Relaxed point defects in Zr2CuSi2 (C2/m)

Each is one defect in a periodic cell, named by the atoms that it adds and removes. Nearby atoms may have rearranged, and its site needn't be the most stable one. Unless it was free, the lattice is the bulk crystal's, which may come from another functional.

One Zr vacancy (Cu10Si20Zr19), relaxed in r2SCAN:
49
Lattice="4.4507 0 -8.4954 9.9764 0 -0.0088 -4.9882 -9.6453 0.0044" pbc="T T T"
Si 10.552 -3.84 -7.95
Si 10.527 0 -7.962
Si 0.532 -7.707 -7.904
Si 5.564 -5.806 -7.946
Si 5.52 -1.938 -7.908
Cu 6.58 0 -7.251
Cu 6.65 -7.75 -7.224
Cu 1.648 -5.77 -7.244
Cu 6.636 -3.876 -7.249
Cu 11.638 -1.895 -7.228
Zr 3.702 -7.722 -7.004
Zr 8.706 -5.772 -6.997
Zr 3.718 -3.873 -6.993
Zr 8.69 -1.923 -7.009
Si 7.959 -7.784 -5.253
Si 2.951 -5.785 -5.198
Zr 5.772 -5.817 -5.156
Si 7.939 -3.86 -5.203
Zr 0.784 -3.828 -5.152
Si 2.97 -1.862 -5.249
Si 7.928 0 -5.205
Zr 0.794 -7.698 -5.129
Zr 5.782 -1.948 -5.133
Zr 10.755 0 -5.13
Zr 8.666 -5.808 -3.369
Zr 3.678 -3.837 -3.364
Zr 8.664 -1.92 -3.352
Zr 3.673 0 -3.352
Zr 3.675 -7.726 -3.348
Si 6.504 -7.722 -3.29
Si 1.497 -5.768 -3.298
Si 6.485 -3.878 -3.303
Si 1.515 -1.923 -3.286
Si 6.465 0 -3.297
Zr 0.751 -7.707 -1.489
Zr 5.727 -5.786 -1.493
Zr 0.739 -3.86 -1.489
Zr 5.739 -1.938 -1.494
Zr 10.711 0 -1.45
Cu -2.167 -7.713 -1.26
Cu 2.83 -5.779 -1.308
Cu 7.818 -3.867 -1.312
Cu 2.821 -1.932 -1.264
Cu 7.807 0 -1.23
Si -1.102 -5.786 -0.561
Si 3.886 -3.859 -0.566
Si 3.896 0 -0.552
Si 3.855 -7.709 -0.527
Si 8.843 -1.936 -0.532

One Cu vacancy (Cu9Si20Zr20), relaxed in r2SCAN:
49
Lattice="4.4507 0 -8.4954 9.9764 0 -0.0088 -4.9882 -9.6453 0.0044" pbc="T T T"
Si 10.543 0 -7.951
Si 0.628 -7.824 -7.906
Si 5.549 -5.788 -7.937
Si 10.537 -3.857 -7.942
Si 5.616 -1.821 -7.91
Cu 6.615 -7.718 -7.217
Cu 1.619 -5.812 -7.228
Cu 6.607 -3.833 -7.232
Cu 11.603 -1.927 -7.221
Zr 3.672 -7.751 -7.02
Zr 8.694 -5.783 -7.014
Zr 3.706 -3.863 -7.009
Zr 8.66 -1.894 -7.024
Zr 3.734 0 -7.006
Si 7.943 -7.715 -5.208
Si 2.953 -5.789 -5.203
Si 7.941 -3.856 -5.208
Si 2.954 -1.93 -5.204
Si 7.91 0 -5.223
Zr 0.778 -7.714 -5.137
Zr 5.759 -5.793 -5.15
Zr 0.77 -3.853 -5.145
Zr 5.766 -1.931 -5.141
Zr 10.752 0 -5.145
Zr 3.686 -7.722 -3.355
Zr 8.664 -5.793 -3.358
Zr 3.676 -3.852 -3.354
Zr 8.674 -1.923 -3.359
Zr 3.684 0 -3.363
Si 6.491 -7.714 -3.297
Si 1.498 -5.783 -3.3
Si 6.486 -3.862 -3.304
Si 1.503 -1.931 -3.292
Si 6.498 0 -3.306
Zr 0.744 -7.716 -1.503
Zr 5.724 -5.787 -1.487
Zr 0.736 -3.858 -1.482
Zr 5.732 -1.929 -1.507
Zr 10.711 0 -1.508
Cu 2.812 -5.789 -1.283
Cu 7.8 -3.856 -1.287
Cu 2.808 -1.911 -1.254
Cu 7.822 0 -1.271
Cu -2.18 -7.735 -1.25
Si 3.898 -7.707 -0.553
Si -1.114 -5.79 -0.562
Si 3.874 -3.856 -0.566
Si 8.886 -1.938 -0.557
Si 3.889 0 -0.571

One Si vacancy (Cu10Si19Zr20), relaxed in r2SCAN:
49
Lattice="4.4507 0 -8.4954 9.9764 0 -0.0088 -4.9882 -9.6453 0.0044" pbc="T T T"
Si 5.597 -1.92 -7.953
Si 10.534 0 -7.968
Si 0.609 -7.725 -7.948
Si 5.554 -5.789 -7.942
Si 10.543 -3.856 -7.947
Cu 6.621 -7.713 -7.201
Cu 1.633 -5.776 -7.209
Cu 6.621 -3.869 -7.213
Cu 11.609 -1.932 -7.205
Cu 6.556 0 -7.17
Zr 3.71 -7.717 -7.031
Zr 8.71 -5.792 -7.005
Zr 3.722 -3.853 -7.001
Zr 8.698 -1.928 -7.036
Zr 13.64 0 -7.028
Si 7.951 -7.72 -5.192
Si 2.961 -5.79 -5.208
Si 7.949 -3.856 -5.212
Si 2.963 -1.925 -5.187
Si 7.95 0 -5.233
Zr 0.772 -7.719 -5.141
Zr 5.76 -5.793 -5.145
Zr 0.771 -3.852 -5.141
Zr 5.76 -1.926 -5.145
Zr 10.755 0 -5.131
Zr 3.674 -7.712 -3.358
Zr 8.671 -5.795 -3.354
Zr 8.663 -1.933 -3.362
Si 6.496 -7.716 -3.277
Si 1.506 -5.785 -3.299
Zr 3.683 -3.851 -3.35
Si 6.494 -3.86 -3.303
Si 1.508 -1.93 -3.272
Zr 3.675 0 -3.35
Si 6.46 0 -3.292
Zr 0.772 -7.703 -1.487
Zr 5.718 -5.773 -1.492
Zr 0.73 -3.872 -1.488
Zr 5.76 -1.942 -1.491
Zr 10.719 0 -1.497
Cu 2.822 -5.767 -1.282
Cu 7.811 -3.879 -1.286
Cu 7.825 0 -1.302
Cu -2.132 -7.828 -1.232
Cu 2.856 -1.818 -1.236
Si 3.88 -7.703 -0.558
Si -1.12 -5.828 -0.551
Si 3.868 -3.818 -0.555
Si 8.868 -1.942 -0.562
